Relaxed structures: Pm-3m ZrIr3(100) on Fd-3m C(100)

4 cells of ZrIr3(100) on 9 of C(100), with [001] along [011]; the film is strained by −4.3% and −4.3% in the plane and +3.5% along its normal. The learned potential PET-MAD placed the film on the substrate, for up to three pairs of terminations. DFT then relaxed up to 6 Å on each side of the interface, with the rest of the substrate held and the rest of the film rigid, and the same atoms of each slab alone.

The interface (144 C, 18 H, 36 Ir and 12 Zr atoms), relaxed in r2SCAN+rVV10:
210
Lattice="7.5494 0 0 0 7.5494 0 0 0 40.32" pbc="T T F"
H 2.271 1.26 6.998
H 4.787 1.26 6.998
H 7.304 1.26 6.998
H 2.271 3.776 6.998
H 4.787 3.776 6.998
H 7.304 3.776 6.998
H 2.271 6.293 6.998
H 4.787 6.293 6.998
H 7.304 6.293 6.998
H 1.154 1.255 7.763
H 3.671 1.255 7.763
H 6.187 1.255 7.763
H 1.154 3.772 7.763
H 3.671 3.772 7.763
H 6.187 3.772 7.763
H 1.154 6.288 7.763
H 3.671 6.288 7.763
H 6.187 6.288 7.763
C 0.148 1.259 8.015
C 2.665 1.259 8.015
C 5.181 1.259 8.015
C 0.148 3.775 8.015
C 2.665 3.775 8.015
C 5.181 3.775 8.015
C 0.148 6.292 8.015
C 2.665 6.292 8.015
C 5.181 6.292 8.015
C 2.511 0.001 8.85
C 5.028 0.001 8.85
C 7.544 0.001 8.85
C 2.511 2.517 8.85
C 5.028 2.517 8.85
C 7.544 2.517 8.85
C 2.511 5.034 8.85
C 5.028 5.034 8.85
C 7.544 5.034 8.85
C 1.256 0 9.749
C 3.773 0 9.749
C 6.289 0 9.749
C 1.256 2.517 9.749
C 3.773 2.517 9.749
C 6.289 2.517 9.749
C 1.256 5.033 9.749
C 3.773 5.033 9.749
C 6.289 5.033 9.749
C 1.259 1.258 10.632
C 3.775 1.258 10.632
C 6.292 1.258 10.632
C 1.259 3.775 10.632
C 3.775 3.775 10.632
C 6.292 3.775 10.632
C 1.259 6.291 10.632
C 3.775 6.291 10.632
C 6.292 6.291 10.632
C 0 1.258 11.52
C 2.516 1.258 11.52
C 5.033 1.258 11.52
C 0 3.774 11.52
C 2.516 3.774 11.52
C 5.033 3.774 11.52
C 0 6.291 11.52
C 2.516 6.291 11.52
C 5.033 6.291 11.52
C 0 0 12.406
C 2.517 0 12.406
C 5.033 0 12.406
C 0 2.517 12.406
C 2.517 2.517 12.406
C 5.033 2.517 12.406
C 0 5.033 12.406
C 2.517 5.033 12.406
C 5.033 5.033 12.406
C 1.258 0 13.296
C 3.775 0 13.296
C 6.291 0 13.296
C 1.258 2.517 13.296
C 3.775 2.517 13.296
C 6.291 2.517 13.296
C 1.258 5.033 13.296
C 3.775 5.033 13.296
C 6.291 5.033 13.296
C 1.258 1.258 14.185
C 3.775 1.258 14.185
C 6.291 1.258 14.185
C 1.258 3.775 14.185
C 3.775 3.775 14.185
C 6.291 3.775 14.185
C 1.258 6.291 14.185
C 3.775 6.291 14.185
C 6.291 6.291 14.185
C 0 1.258 15.075
C 2.517 1.258 15.075
C 5.033 1.258 15.075
C 0 3.775 15.075
C 2.517 3.775 15.075
C 5.033 3.775 15.075
C 0 6.291 15.075
C 2.517 6.291 15.075
C 5.033 6.291 15.075
C 0 0 15.965
C 2.517 0 15.965
C 5.033 0 15.965
C 0 2.517 15.965
C 2.517 2.517 15.965
C 5.033 2.517 15.965
C 0 5.033 15.965
C 2.517 5.033 15.965
C 5.033 5.033 15.965
C 1.258 0 16.854
C 3.775 0 16.854
C 6.291 0 16.854
C 1.258 2.517 16.854
C 3.775 2.517 16.854
C 6.291 2.517 16.854
C 1.258 5.033 16.854
C 3.775 5.033 16.854
C 6.291 5.033 16.854
C 1.264 1.26 17.728
C 6.28 1.264 17.735
C 1.264 3.773 17.727
C 6.277 3.769 17.734
C 1.272 6.291 17.729
C 6.285 6.291 17.73
C 3.773 1.259 17.771
C 3.779 3.774 17.771
C 3.784 6.291 17.771
C 7.544 1.268 18.567
C 7.542 3.766 18.564
C 0.005 6.289 18.559
C 2.506 1.258 18.658
C 5.038 1.264 18.686
C 2.509 3.775 18.655
C 5.039 3.766 18.691
C 2.524 6.288 18.667
C 5.049 6.293 18.682
C 0.008 0.014 19.387
C 7.533 2.518 19.433
C 0.007 5.017 19.39
C 2.464 2.518 19.546
C 2.504 0.002 19.568
C 5.076 0.009 19.594
C 5.035 2.514 19.626
C 2.505 5.028 19.57
C 5.074 5.026 19.592
C 1.183 0.007 20.363
C 6.412 0.006 20.396
C 1.166 2.515 20.383
C 1.184 5.027 20.364
C 6.408 5.027 20.397
C 3.794 0.012 20.521
C 3.673 2.516 20.49
C 6.376 2.518 20.465
C 3.796 5.021 20.524
C 0.781 6.292 21.097
C 6.838 6.291 21.131
C 0.866 1.256 21.212
C 0.868 3.775 21.212
C 6.76 1.236 21.255
C 6.761 3.798 21.256
C 3.84 6.292 21.308
C 3.637 1.273 21.397
C 3.636 3.758 21.397
Ir 2.176 0.737 22.832
Ir 2.176 4.292 22.833
Ir 4.167 2.514 23.044
Ir 5.904 0.668 23.11
Ir 5.904 4.361 23.112
Ir 0.265 6.286 23.075
Ir 0.28 2.514 23.237
Ir 4.044 6.288 23.195
Ir 0.255 0.615 25.113
Ir 4.028 0.581 25.149
Zr 2.191 2.514 25.072
Ir 0.255 4.414 25.114
Ir 4.028 4.448 25.15
Zr 5.894 2.514 25.164
Zr 2.12 6.289 25.166
Zr 5.945 6.289 25.267
Ir 2.134 0.634 27.201
Ir 5.917 0.637 27.229
Ir 0.255 2.514 27.193
Ir 4.015 2.514 27.206
Ir 2.134 4.395 27.201
Ir 5.918 4.391 27.229
Ir 0.254 6.289 27.221
Ir 4.008 6.289 27.222
Zr 2.135 2.515 29.246
Zr 5.91 2.515 29.246
Zr 2.135 6.289 29.246
Zr 5.91 6.289 29.246
Ir 0.247 0.627 29.272
Ir 4.022 0.627 29.272
Ir 0.247 4.401 29.272
Ir 4.022 4.401 29.272
Ir 2.138 0.625 31.299
Ir 5.913 0.625 31.299
Ir 0.249 2.514 31.299
Ir 4.024 2.514 31.299
Ir 2.138 4.4 31.299
Ir 5.913 4.4 31.299
Ir 0.249 6.289 31.299
Ir 4.024 6.289 31.299
Ir 0.251 0.624 33.279
Ir 4.025 0.624 33.279
Ir 0.251 4.399 33.279
Ir 4.025 4.399 33.279
Zr 2.139 2.514 33.395
Zr 5.914 2.514 33.395
Zr 2.139 6.288 33.395
Zr 5.914 6.288 33.395

The strained slab of Pm-3m ZrIr3(100) alone (36 Ir and 12 Zr atoms), relaxed in r2SCAN+rVV10:
48
Lattice="7.5494 0 0 0 7.5494 0 0 0 24" pbc="T T F"
Ir 1.461 0.822 6.649
Ir 0.087 3.223 6.648
Ir 5.236 4.596 6.649
Ir 3.862 6.997 6.648
Ir 6.229 0.781 6.805
Ir 3.903 2.233 6.809
Ir 2.454 4.555 6.805
Ir 0.128 6.008 6.809
Zr 2.04 2.429 8.708
Zr 6.032 2.632 8.709
Zr 5.815 6.204 8.708
Zr 2.258 6.406 8.709
Ir 0.203 0.528 8.904
Ir 4.144 0.706 8.905
Ir 3.977 4.303 8.904
Ir 0.369 4.481 8.905
Ir 2.184 0.63 10.878
Ir 5.922 0.625 10.897
Ir 0.274 2.494 10.88
Ir 4.053 2.531 10.9
Ir 2.147 4.399 10.897
Ir 5.958 4.404 10.878
Ir 0.279 6.306 10.9
Ir 4.049 6.269 10.88
Zr 2.164 2.514 12.94
Zr 5.939 2.514 12.94
Zr 2.164 6.288 12.94
Zr 5.939 6.288 12.94
Ir 0.277 0.626 12.965
Ir 4.051 0.626 12.965
Ir 0.277 4.4 12.965
Ir 4.051 4.4 12.965
Ir 2.167 0.624 14.993
Ir 5.942 0.624 14.993
Ir 0.278 2.513 14.992
Ir 4.053 2.513 14.992
Ir 2.167 4.399 14.993
Ir 5.942 4.399 14.993
Ir 0.278 6.287 14.992
Ir 4.053 6.287 14.992
Ir 0.28 0.623 16.972
Ir 4.054 0.623 16.972
Ir 0.28 4.398 16.972
Ir 4.054 4.398 16.972
Zr 2.168 2.513 17.089
Zr 5.943 2.513 17.089
Zr 2.168 6.287 17.089
Zr 5.943 6.287 17.089

The interface (144 C, 18 H, 36 Ir and 12 Zr atoms), relaxed in r2SCAN+rVV10:
210
Lattice="7.5494 0 0 0 7.5494 0 0 0 40.32" pbc="T T F"
H 2.271 1.26 7.051
H 4.787 1.26 7.051
H 7.304 1.26 7.051
H 2.271 3.776 7.051
H 4.787 3.776 7.051
H 7.304 3.776 7.051
H 2.271 6.293 7.051
H 4.787 6.293 7.051
H 7.304 6.293 7.051
H 1.154 1.255 7.816
H 3.671 1.255 7.816
H 6.187 1.255 7.816
H 1.154 3.772 7.816
H 3.671 3.772 7.816
H 6.187 3.772 7.816
H 1.154 6.288 7.816
H 3.671 6.288 7.816
H 6.187 6.288 7.816
C 0.148 1.259 8.068
C 2.665 1.259 8.068
C 5.181 1.259 8.068
C 0.148 3.775 8.068
C 2.665 3.775 8.068
C 5.181 3.775 8.068
C 0.148 6.292 8.068
C 2.665 6.292 8.068
C 5.181 6.292 8.068
C 2.511 0.001 8.903
C 5.028 0.001 8.903
C 7.544 0.001 8.903
C 2.511 2.517 8.903
C 5.028 2.517 8.903
C 7.544 2.517 8.903
C 2.511 5.034 8.903
C 5.028 5.034 8.903
C 7.544 5.034 8.903
C 1.256 0 9.802
C 3.773 0 9.802
C 6.289 0 9.802
C 1.256 2.517 9.802
C 3.773 2.517 9.802
C 6.289 2.517 9.802
C 1.256 5.033 9.802
C 3.773 5.033 9.802
C 6.289 5.033 9.802
C 1.259 1.258 10.685
C 3.775 1.258 10.685
C 6.292 1.258 10.685
C 1.259 3.775 10.685
C 3.775 3.775 10.685
C 6.292 3.775 10.685
C 1.259 6.291 10.685
C 3.775 6.291 10.685
C 6.292 6.291 10.685
C 0 1.258 11.573
C 2.516 1.258 11.573
C 5.033 1.258 11.573
C 0 3.774 11.573
C 2.516 3.774 11.573
C 5.033 3.774 11.573
C 0 6.291 11.573
C 2.516 6.291 11.573
C 5.033 6.291 11.573
C 0 0 12.459
C 2.517 0 12.459
C 5.033 0 12.459
C 0 2.517 12.459
C 2.517 2.517 12.459
C 5.033 2.517 12.459
C 0 5.033 12.459
C 2.517 5.033 12.459
C 5.033 5.033 12.459
C 1.258 0 13.349
C 3.775 0 13.349
C 6.291 0 13.349
C 1.258 2.517 13.349
C 3.775 2.517 13.349
C 6.291 2.517 13.349
C 1.258 5.033 13.349
C 3.775 5.033 13.349
C 6.291 5.033 13.349
C 1.258 1.258 14.239
C 3.775 1.258 14.239
C 6.291 1.258 14.239
C 1.258 3.775 14.239
C 3.775 3.775 14.239
C 6.291 3.775 14.239
C 1.258 6.291 14.239
C 3.775 6.291 14.239
C 6.291 6.291 14.239
C 0 1.258 15.128
C 2.517 1.258 15.128
C 5.033 1.258 15.128
C 0 3.775 15.128
C 2.517 3.775 15.128
C 5.033 3.775 15.128
C 0 6.291 15.128
C 2.517 6.291 15.128
C 5.033 6.291 15.128
C 0 0 16.018
C 2.517 0 16.018
C 5.033 0 16.018
C 0 2.517 16.018
C 2.517 2.517 16.018
C 5.033 2.517 16.018
C 0 5.033 16.018
C 2.517 5.033 16.018
C 5.033 5.033 16.018
C 1.258 0 16.908
C 3.775 0 16.908
C 6.291 0 16.908
C 1.258 2.517 16.908
C 3.775 2.517 16.908
C 6.291 2.517 16.908
C 1.258 5.033 16.908
C 3.775 5.033 16.908
C 6.291 5.033 16.908
C 1.25 1.265 17.779
C 3.784 1.265 17.779
C 6.289 1.264 17.821
C 1.249 3.775 17.792
C 3.783 3.775 17.793
C 6.289 3.774 17.833
C 1.25 6.285 17.779
C 3.783 6.285 17.779
C 6.293 6.286 17.821
C 2.517 1.261 18.607
C 2.515 3.773 18.634
C 2.517 6.285 18.607
C 0.005 1.264 18.72
C 5.026 1.26 18.722
C 0.003 3.776 18.741
C 5.027 3.777 18.745
C 0.008 6.289 18.722
C 5.028 6.292 18.719
C 2.517 7.548 19.416
C 2.516 2.51 19.473
C 2.517 5.036 19.472
C 0.025 0.002 19.609
C 5.012 0.001 19.613
C 0.023 2.513 19.652
C 5.009 2.511 19.653
C 0.026 5.038 19.652
C 5.008 5.042 19.652
C 1.355 0.001 20.394
C 3.679 0.002 20.393
C 6.295 0.001 20.523
C 1.349 2.511 20.469
C 3.682 2.511 20.468
C 1.352 5.041 20.469
C 3.682 5.041 20.468
C 6.291 2.504 20.609
C 6.292 5.05 20.606
C 1.737 1.203 21.224
C 3.3 1.204 21.221
C 1.737 6.348 21.223
C 3.301 6.348 21.22
C 1.741 3.775 21.271
C 3.29 3.776 21.272
C 6.293 1.194 21.434
C 6.291 3.778 21.439
C 6.293 6.359 21.435
Zr 0.57 1.947 23.115
Zr 4.444 1.945 23.118
Zr 0.572 5.617 23.114
Zr 4.443 5.619 23.117
Ir 2.503 0.011 23.177
Ir 6.283 0.007 23.187
Ir 2.509 3.78 23.249
Ir 6.282 3.782 23.363
Ir 0.623 0.007 25.159
Ir 4.392 0.007 25.158
Ir 2.506 1.888 25.189
Ir 2.506 5.676 25.187
Ir 6.281 1.874 25.256
Ir 0.632 3.782 25.263
Ir 4.385 3.782 25.265
Ir 6.281 5.689 25.256
Ir 2.507 0.007 27.29
Ir 6.281 0.008 27.315
Zr 0.624 1.886 27.284
Zr 4.388 1.887 27.284
Ir 2.506 3.782 27.319
Ir 6.281 3.782 27.333
Zr 0.624 5.678 27.284
Zr 4.389 5.678 27.284
Ir 0.619 0.007 29.355
Ir 4.394 0.007 29.355
Ir 2.506 1.895 29.355
Ir 6.281 1.895 29.355
Ir 0.619 3.782 29.355
Ir 4.394 3.782 29.355
Ir 2.506 5.67 29.355
Ir 6.281 5.67 29.355
Ir 2.506 0.008 31.401
Ir 6.281 0.008 31.401
Zr 0.619 1.896 31.373
Zr 4.394 1.896 31.373
Ir 2.506 3.783 31.401
Ir 6.281 3.783 31.401
Zr 0.619 5.67 31.373
Zr 4.394 5.67 31.373
Ir 0.62 0.007 33.365
Ir 4.394 0.007 33.365
Ir 2.506 1.893 33.367
Ir 6.281 1.893 33.367
Ir 0.62 3.782 33.365
Ir 4.394 3.782 33.365
Ir 2.506 5.668 33.367
Ir 6.281 5.668 33.367

The strained slab of Pm-3m ZrIr3(100) alone (36 Ir and 12 Zr atoms), relaxed in r2SCAN+rVV10:
48
Lattice="7.5494 0 0 0 7.5494 0 0 0 24" pbc="T T F"
Zr 0.61 1.906 6.78
Zr 4.385 1.906 6.78
Zr 0.61 5.681 6.78
Zr 4.385 5.681 6.78
Ir 2.494 0.012 6.987
Ir 6.269 0.012 6.987
Ir 2.494 3.787 6.987
Ir 6.269 3.787 6.987
Ir 0.609 0.016 8.964
Ir 4.383 0.016 8.964
Ir 2.496 1.903 8.964
Ir 6.271 1.903 8.964
Ir 0.609 3.791 8.964
Ir 4.383 3.791 8.964
Ir 2.496 5.678 8.964
Ir 6.271 5.678 8.964
Ir 2.496 0.017 11.04
Ir 6.271 0.017 11.04
Zr 0.609 1.904 10.998
Zr 4.384 1.904 10.998
Ir 2.496 3.791 11.04
Ir 6.271 3.791 11.04
Zr 0.609 5.678 10.998
Zr 4.384 5.678 10.998
Ir 0.609 0.016 13.077
Ir 4.384 0.016 13.077
Ir 2.496 1.904 13.076
Ir 6.271 1.904 13.076
Ir 0.609 3.791 13.077
Ir 4.384 3.791 13.077
Ir 2.496 5.679 13.076
Ir 6.271 5.679 13.076
Ir 2.496 0.017 15.122
Ir 6.271 0.017 15.122
Zr 0.61 1.905 15.095
Zr 4.384 1.905 15.095
Ir 2.496 3.792 15.122
Ir 6.271 3.792 15.122
Zr 0.61 5.679 15.095
Zr 4.384 5.679 15.095
Ir 0.61 0.016 17.087
Ir 4.385 0.016 17.087
Ir 2.496 1.902 17.088
Ir 6.271 1.902 17.088
Ir 0.61 3.791 17.087
Ir 4.385 3.791 17.087
Ir 2.496 5.677 17.088
Ir 6.271 5.677 17.088
